Relaxed structures: Cu(111) on GeO2(0001) (quartz structure)

The metal film is strained to fit the substrate, and the learned potential PET-MAD placed it. DFT then relaxed the substrate's upper half and the film's two nearest planes, with the rest of the film rigid.

The interface (96 Cu, 54 Ge and 108 O atoms), relaxed in r2SCAN+rVV10:
258
Lattice="-2.4619 4.2641 0 -22.1569 -12.7923 0 0 0 34.4941" pbc="T T F"
O -21.73 -7.739 5.5
O -16.806 -7.739 5.5
O -14.345 -3.475 5.5
O -9.421 -3.475 5.5
O -6.959 0.789 5.5
O -2.035 0.789 5.5
O -21.66 -10.548 5.597
O -19.198 -6.284 5.597
O -14.274 -6.284 5.597
O -11.812 -2.02 5.597
O -6.889 -2.02 5.597
O -4.427 2.244 5.597
O -24.149 -9.093 5.665
O -19.226 -9.093 5.665
O -16.764 -4.829 5.665
O -11.84 -4.829 5.665
O -9.378 -0.565 5.665
O -4.454 -0.565 5.665
Ge -20.85 -11.94 6.218
Ge -20.88 -9.1 6.151
Ge -15.956 -9.1 6.151
Ge -18.388 -7.676 6.218
Ge -13.464 -7.676 6.218
Ge -13.495 -4.836 6.151
Ge -8.571 -4.836 6.151
Ge -11.003 -3.411 6.218
Ge -6.079 -3.412 6.218
Ge -6.109 -0.572 6.151
Ge -1.185 -0.572 6.151
Ge -3.617 0.853 6.218
O -20.898 -9.071 7.902
O -15.974 -9.071 7.902
O -13.512 -4.806 7.902
O -8.588 -4.806 7.902
O -6.127 -0.542 7.902
O -1.203 -0.542 7.902
O -20.791 -11.855 7.98
O -18.329 -7.591 7.98
O -13.405 -7.591 7.98
O -10.943 -3.327 7.98
O -6.02 -3.327 7.98
O -3.558 0.937 7.98
Ge -22.262 -8.69 8.916
Ge -17.338 -8.69 8.916
Ge -14.876 -4.426 8.916
Ge -9.952 -4.426 8.916
Ge -7.49 -0.162 8.916
Ge -2.567 -0.162 8.916
O -23.307 -10.022 9.336
O -18.383 -10.022 9.336
O -15.921 -5.758 9.336
O -10.998 -5.758 9.336
O -8.536 -1.494 9.336
O -3.612 -1.494 9.336
O -21.569 -8.183 10.434
O -16.645 -8.183 10.434
O -14.183 -3.919 10.434
O -9.259 -3.919 10.434
O -6.797 0.345 10.434
O -1.874 0.345 10.434
Ge -20.801 -6.671 10.822
Ge -15.877 -6.671 10.822
Ge -13.416 -2.407 10.822
Ge -8.492 -2.407 10.822
Ge -6.03 1.857 10.822
Ge -1.106 1.857 10.822
O -21.603 -11.151 11.302
O -19.141 -6.887 11.302
O -14.217 -6.887 11.302
O -11.755 -2.623 11.302
O -6.831 -2.623 11.302
O -4.37 1.641 11.302
O -19.141 -10.2 12.193
O -16.679 -5.936 12.193
O -11.755 -5.936 12.193
O -9.293 -1.672 12.193
O -4.37 -1.672 12.193
O -1.908 2.592 12.193
Ge -20.796 -10.434 12.684
Ge -18.334 -6.17 12.684
Ge -13.41 -6.17 12.684
Ge -10.948 -1.906 12.684
Ge -6.024 -1.906 12.684
Ge -3.562 2.358 12.684
O -21.355 -8.877 13.233
O -16.432 -8.876 13.228
O -13.969 -4.612 13.227
O -9.044 -4.612 13.23
O -6.582 -0.349 13.235
O -1.658 -0.349 13.237
O -21.009 -11.507 14.053
O -18.546 -7.243 14.054
O -13.621 -7.243 14.054
O -11.159 -2.98 14.054
O -6.237 -2.98 14.053
O -3.775 1.284 14.053
Ge -22.446 -8.554 14.564
Ge -17.523 -8.556 14.559
Ge -15.06 -4.293 14.558
Ge -10.136 -4.293 14.561
Ge -7.675 -0.027 14.565
Ge -2.75 -0.025 14.566
O -18.45 -9.98 14.946
O -15.987 -5.718 14.943
O -11.06 -5.72 14.946
O -23.375 -9.977 14.955
O -8.6 -1.453 14.953
O -3.678 -1.449 14.955
O -21.672 -8.119 16.065
O -16.741 -8.128 16.058
O -14.276 -3.868 16.056
O -9.357 -3.864 16.061
O -6.902 0.408 16.067
O -1.981 0.413 16.07
Ge -16.094 -6.559 16.466
Ge -21.027 -6.549 16.473
Ge -13.627 -2.301 16.467
Ge -8.708 -2.297 16.474
Ge -6.255 1.976 16.479
Ge -1.337 1.983 16.482
O -22.051 -11.12 17.426
O -19.583 -6.853 17.416
O -14.645 -6.867 17.401
O -12.176 -2.617 17.397
O -7.259 -2.618 17.405
O -4.809 1.658 17.416
O -19.578 -9.819 17.485
O -17.108 -5.573 17.482
O -12.174 -5.582 17.491
O -9.71 -1.311 17.503
O -4.793 -1.295 17.503
O -2.341 2.981 17.499
Ge -22.101 -11.229 19.183
Ge -19.629 -9.827 19.234
Ge -19.639 -6.957 19.173
Ge -14.703 -6.971 19.158
Ge -17.157 -5.577 19.231
Ge -12.22 -5.595 19.241
Ge -12.231 -2.726 19.154
Ge -7.308 -2.733 19.161
Ge -4.857 1.542 19.172
Ge -2.393 2.958 19.248
Ge -9.755 -1.336 19.253
Ge -4.841 -1.324 19.253
O -20.468 -8.392 19.708
O -15.536 -8.403 19.695
O -13.059 -4.156 19.704
O -8.129 -4.162 19.725
O -5.676 0.112 19.733
O -0.765 0.129 19.732
O -20.48 -11.242 19.786
O -18.022 -6.98 19.792
O -13.091 -6.997 19.791
O -10.619 -2.748 19.788
O -5.692 -2.747 19.78
O -3.238 1.532 19.779
O -22.947 -9.891 19.921
O -18.023 -9.877 19.898
O -15.546 -5.626 19.883
O -10.609 -5.649 19.888
O -8.146 -1.396 19.906
O -3.235 -1.384 19.917
Cu -22.187 -12.096 22.827
Cu -23.408 -9.955 22.765
Cu -21.049 -9.775 22.824
Cu -18.689 -9.603 22.782
Cu -16.336 -9.411 22.811
Cu -22.292 -7.639 22.777
Cu -19.931 -7.479 22.83
Cu -17.578 -7.277 22.775
Cu -15.218 -7.11 22.826
Cu -12.863 -6.919 22.784
Cu -16.442 -4.973 22.808
Cu -14.086 -4.786 22.797
Cu -11.731 -4.609 22.819
Cu -9.37 -4.432 22.79
Cu -12.965 -2.476 22.815
Cu -10.604 -2.303 22.798
Cu -8.244 -2.116 22.797
Cu -5.878 -1.952 22.815
Cu -3.516 -1.768 22.778
Cu -9.477 0.011 22.819
Cu -7.113 0.184 22.787
Cu -4.754 0.356 22.821
Cu -2.391 0.534 22.782
Cu -3.613 2.662 22.826
Cu -21.126 -11.166 24.881
Cu -22.36 -9.031 24.856
Cu -19.998 -8.856 24.89
Cu -17.642 -8.671 24.857
Cu -15.28 -8.498 24.886
Cu -21.231 -6.721 24.864
Cu -18.871 -6.541 24.878
Cu -16.514 -6.367 24.871
Cu -14.153 -6.18 24.873
Cu -11.795 -6.01 24.874
Cu -15.383 -4.049 24.865
Cu -13.024 -3.875 24.878
Cu -10.663 -3.695 24.873
Cu -8.305 -3.518 24.87
Cu -5.943 -3.345 24.878
Cu -11.895 -1.561 24.871
Cu -9.536 -1.39 24.875
Cu -7.176 -1.209 24.868
Cu -4.815 -1.036 24.88
Cu -2.457 -0.857 24.863
Cu -6.047 1.101 24.864
Cu -3.686 1.27 24.881
Cu -1.329 1.455 24.859
Cu -2.559 3.582 24.887
Cu -22.414 -10.436 26.947
Cu -20.055 -10.258 26.947
Cu -17.695 -10.08 26.947
Cu -23.645 -8.304 26.947
Cu -21.286 -8.126 26.947
Cu -18.926 -7.949 26.947
Cu -16.567 -7.771 26.947
Cu -14.208 -7.593 26.947
Cu -17.798 -5.639 26.947
Cu -15.439 -5.461 26.947
Cu -13.079 -5.283 26.947
Cu -10.72 -5.106 26.947
Cu -14.31 -3.151 26.947
Cu -11.951 -2.974 26.947
Cu -9.592 -2.796 26.947
Cu -7.232 -2.618 26.947
Cu -4.873 -2.441 26.947
Cu -10.822 -0.664 26.947
Cu -8.463 -0.486 26.947
Cu -6.104 -0.309 26.947
Cu -3.745 -0.131 26.947
Cu -1.385 0.047 26.947
Cu -4.976 2.001 26.947
Cu -2.616 2.179 26.947
Cu -22.38 -11.916 29.003
Cu -23.611 -9.784 29.003
Cu -21.251 -9.607 29.003
Cu -18.892 -9.429 29.003
Cu -16.533 -9.251 29.003
Cu -22.482 -7.475 29.003
Cu -20.123 -7.297 29.003
Cu -17.764 -7.119 29.003
Cu -15.404 -6.942 29.003
Cu -13.045 -6.764 29.003
Cu -16.635 -4.81 29.003
Cu -14.276 -4.632 29.003
Cu -11.917 -4.454 29.003
Cu -9.557 -4.277 29.003
Cu -7.198 -4.099 29.003
Cu -13.148 -2.322 29.003
Cu -10.788 -2.144 29.003
Cu -8.429 -1.967 29.003
Cu -6.07 -1.789 29.003
Cu -3.71 -1.611 29.003
Cu -7.301 0.343 29.003
Cu -4.941 0.521 29.003
Cu -2.582 0.698 29.003
Cu -3.813 2.83 29.003

The substrate's slab alone (54 Ge and 108 O atoms), relaxed in r2SCAN+rVV10:
162
Lattice="-2.4619 4.2641 0 -22.1569 -12.7923 0 0 0 34.4941" pbc="T T F"
O -21.73 -7.739 5.5
O -16.806 -7.739 5.5
O -14.345 -3.475 5.5
O -9.421 -3.475 5.5
O -6.959 0.789 5.5
O -2.035 0.789 5.5
O -21.66 -10.548 5.597
O -19.198 -6.284 5.597
O -14.274 -6.284 5.597
O -11.812 -2.02 5.597
O -6.889 -2.02 5.597
O -4.427 2.244 5.597
O -24.149 -9.093 5.665
O -19.226 -9.093 5.665
O -16.764 -4.829 5.665
O -11.84 -4.829 5.665
O -9.378 -0.565 5.665
O -4.454 -0.565 5.665
Ge -20.85 -11.94 6.218
Ge -20.88 -9.1 6.151
Ge -15.956 -9.1 6.151
Ge -18.388 -7.676 6.218
Ge -13.464 -7.676 6.218
Ge -13.495 -4.836 6.151
Ge -8.571 -4.836 6.151
Ge -11.003 -3.411 6.218
Ge -6.079 -3.412 6.218
Ge -6.109 -0.572 6.151
Ge -1.185 -0.572 6.151
Ge -3.617 0.853 6.218
O -20.898 -9.071 7.902
O -15.974 -9.071 7.902
O -13.512 -4.806 7.902
O -8.588 -4.806 7.902
O -6.127 -0.542 7.902
O -1.203 -0.542 7.902
O -20.791 -11.855 7.98
O -18.329 -7.591 7.98
O -13.405 -7.591 7.98
O -10.943 -3.327 7.98
O -6.02 -3.327 7.98
O -3.558 0.937 7.98
Ge -22.262 -8.69 8.916
Ge -17.338 -8.69 8.916
Ge -14.876 -4.426 8.916
Ge -9.952 -4.426 8.916
Ge -7.49 -0.162 8.916
Ge -2.567 -0.162 8.916
O -23.307 -10.022 9.336
O -18.383 -10.022 9.336
O -15.921 -5.758 9.336
O -10.998 -5.758 9.336
O -8.536 -1.494 9.336
O -3.612 -1.494 9.336
O -21.569 -8.183 10.434
O -16.645 -8.183 10.434
O -14.183 -3.919 10.434
O -9.259 -3.919 10.434
O -6.797 0.345 10.434
O -1.874 0.345 10.434
Ge -20.801 -6.671 10.822
Ge -15.877 -6.671 10.822
Ge -13.416 -2.407 10.822
Ge -8.492 -2.407 10.822
Ge -6.03 1.857 10.822
Ge -1.106 1.857 10.822
O -21.603 -11.151 11.302
O -19.141 -6.887 11.302
O -14.217 -6.887 11.302
O -11.755 -2.623 11.302
O -6.831 -2.623 11.302
O -4.37 1.641 11.302
O -19.141 -10.2 12.193
O -16.679 -5.936 12.193
O -11.755 -5.936 12.193
O -9.293 -1.672 12.193
O -4.37 -1.672 12.193
O -1.908 2.592 12.193
Ge -20.796 -10.434 12.684
Ge -18.334 -6.17 12.684
Ge -13.41 -6.17 12.684
Ge -10.948 -1.906 12.684
Ge -6.024 -1.906 12.684
Ge -3.562 2.358 12.684
O -21.348 -8.871 13.228
O -16.424 -8.871 13.228
O -13.962 -4.607 13.228
O -9.038 -4.607 13.228
O -6.576 -0.343 13.228
O -1.653 -0.343 13.228
O -21.004 -11.505 14.056
O -18.542 -7.241 14.056
O -13.618 -7.241 14.056
O -11.156 -2.977 14.056
O -6.233 -2.977 14.056
O -3.771 1.288 14.056
Ge -22.438 -8.551 14.561
Ge -17.515 -8.551 14.561
Ge -15.053 -4.287 14.561
Ge -10.129 -4.287 14.561
Ge -7.667 -0.023 14.561
Ge -2.743 -0.023 14.561
O -23.357 -9.981 14.946
O -18.434 -9.981 14.946
O -15.972 -5.717 14.946
O -11.048 -5.717 14.946
O -8.586 -1.453 14.946
O -3.662 -1.453 14.946
O -21.656 -8.122 16.06
O -16.732 -8.122 16.06
O -14.27 -3.858 16.06
O -9.347 -3.858 16.06
O -6.885 0.406 16.06
O -1.961 0.406 16.06
Ge -21.007 -6.554 16.47
Ge -16.083 -6.555 16.47
Ge -13.621 -2.29 16.47
Ge -8.698 -2.29 16.47
Ge -6.236 1.974 16.47
Ge -1.312 1.974 16.47
O -22.026 -11.132 17.41
O -19.564 -6.868 17.41
O -14.64 -6.868 17.41
O -12.178 -2.604 17.41
O -7.255 -2.604 17.41
O -4.793 1.66 17.41
O -19.556 -9.825 17.482
O -17.094 -5.561 17.482
O -12.17 -5.561 17.482
O -9.709 -1.297 17.482
O -4.785 -1.297 17.482
O -2.323 2.967 17.482
Ge -22.072 -11.231 19.169
Ge -19.597 -9.837 19.231
Ge -19.61 -6.967 19.169
Ge -14.686 -6.967 19.169
Ge -17.135 -5.573 19.231
Ge -12.211 -5.573 19.231
Ge -12.224 -2.703 19.169
Ge -7.301 -2.703 19.169
Ge -9.749 -1.308 19.231
Ge -4.826 -1.309 19.231
Ge -4.839 1.561 19.169
Ge -2.364 2.956 19.231
O -20.419 -8.402 19.721
O -15.495 -8.402 19.721
O -13.033 -4.138 19.721
O -8.109 -4.138 19.721
O -5.647 0.127 19.721
O -0.724 0.127 19.721
O -20.46 -11.236 19.785
O -17.998 -6.972 19.785
O -13.075 -6.972 19.785
O -10.613 -2.708 19.785
O -5.689 -2.708 19.785
O -3.227 1.556 19.785
O -22.92 -9.896 19.889
O -17.996 -9.896 19.889
O -15.535 -5.632 19.889
O -10.611 -5.632 19.889
O -8.149 -1.368 19.889
O -3.225 -1.368 19.889

The strained film alone (96 Cu atoms), relaxed in r2SCAN+rVV10:
96
Lattice="-2.4619 4.2641 0 -22.1569 -12.7923 0 0 0 34.4941" pbc="T T F"
Cu -22.022 -12.207 22.095
Cu -23.253 -10.075 22.095
Cu -20.893 -9.898 22.095
Cu -18.534 -9.72 22.095
Cu -22.124 -7.766 22.095
Cu -19.765 -7.588 22.095
Cu -17.406 -7.41 22.095
Cu -15.046 -7.233 22.095
Cu -12.687 -7.055 22.095
Cu -18.637 -5.278 22.095
Cu -16.277 -5.101 22.095
Cu -13.918 -4.923 22.095
Cu -11.559 -4.745 22.095
Cu -9.199 -4.567 22.095
Cu -12.789 -2.613 22.095
Cu -10.43 -2.436 22.095
Cu -8.071 -2.258 22.095
Cu -5.712 -2.08 22.095
Cu -3.352 -1.903 22.095
Cu -9.302 -0.126 22.095
Cu -6.942 0.052 22.095
Cu -4.583 0.23 22.095
Cu -2.224 0.407 22.095
Cu -3.455 2.539 22.095
Cu -20.946 -11.279 24.17
Cu -22.177 -9.147 24.17
Cu -19.818 -8.969 24.17
Cu -17.459 -8.791 24.17
Cu -15.099 -8.614 24.17
Cu -21.049 -6.837 24.17
Cu -18.69 -6.659 24.17
Cu -16.33 -6.482 24.17
Cu -13.971 -6.304 24.17
Cu -11.612 -6.126 24.17
Cu -15.202 -4.172 24.17
Cu -12.843 -3.994 24.17
Cu -10.483 -3.817 24.17
Cu -8.124 -3.639 24.17
Cu -11.714 -1.685 24.17
Cu -9.355 -1.507 24.17
Cu -6.996 -1.329 24.17
Cu -4.636 -1.152 24.17
Cu -2.277 -0.974 24.17
Cu -8.227 0.803 24.17
Cu -5.867 0.98 24.17
Cu -3.508 1.158 24.17
Cu -1.149 1.336 24.17
Cu -2.38 3.468 24.17
Cu -22.226 -10.53 26.248
Cu -19.867 -10.353 26.248
Cu -23.457 -8.398 26.248
Cu -21.098 -8.221 26.248
Cu -18.738 -8.043 26.248
Cu -16.379 -7.865 26.248
Cu -14.02 -7.688 26.248
Cu -19.969 -5.911 26.248
Cu -17.61 -5.733 26.248
Cu -15.251 -5.556 26.248
Cu -12.891 -5.378 26.248
Cu -10.532 -5.2 26.248
Cu -14.122 -3.246 26.248
Cu -11.763 -3.068 26.248
Cu -9.404 -2.891 26.248
Cu -7.044 -2.713 26.248
Cu -4.685 -2.535 26.248
Cu -10.634 -0.758 26.248
Cu -8.275 -0.581 26.248
Cu -5.916 -0.403 26.248
Cu -3.557 -0.225 26.248
Cu -1.197 -0.048 26.248
Cu -4.788 1.907 26.248
Cu -2.428 2.084 26.248
Cu -22.192 -12.011 28.304
Cu -23.423 -9.879 28.304
Cu -21.063 -9.701 28.304
Cu -18.704 -9.523 28.304
Cu -16.345 -9.346 28.304
Cu -22.294 -7.569 28.304
Cu -19.935 -7.391 28.304
Cu -17.576 -7.214 28.304
Cu -15.216 -7.036 28.304
Cu -12.857 -6.858 28.304
Cu -16.447 -4.904 28.304
Cu -14.088 -4.726 28.304
Cu -11.729 -4.549 28.304
Cu -9.369 -4.371 28.304
Cu -12.96 -2.417 28.304
Cu -10.6 -2.239 28.304
Cu -8.241 -2.061 28.304
Cu -5.882 -1.884 28.304
Cu -3.522 -1.706 28.304
Cu -9.472 0.071 28.304
Cu -7.113 0.248 28.304
Cu -4.753 0.426 28.304
Cu -2.394 0.604 28.304
Cu -3.625 2.736 28.304
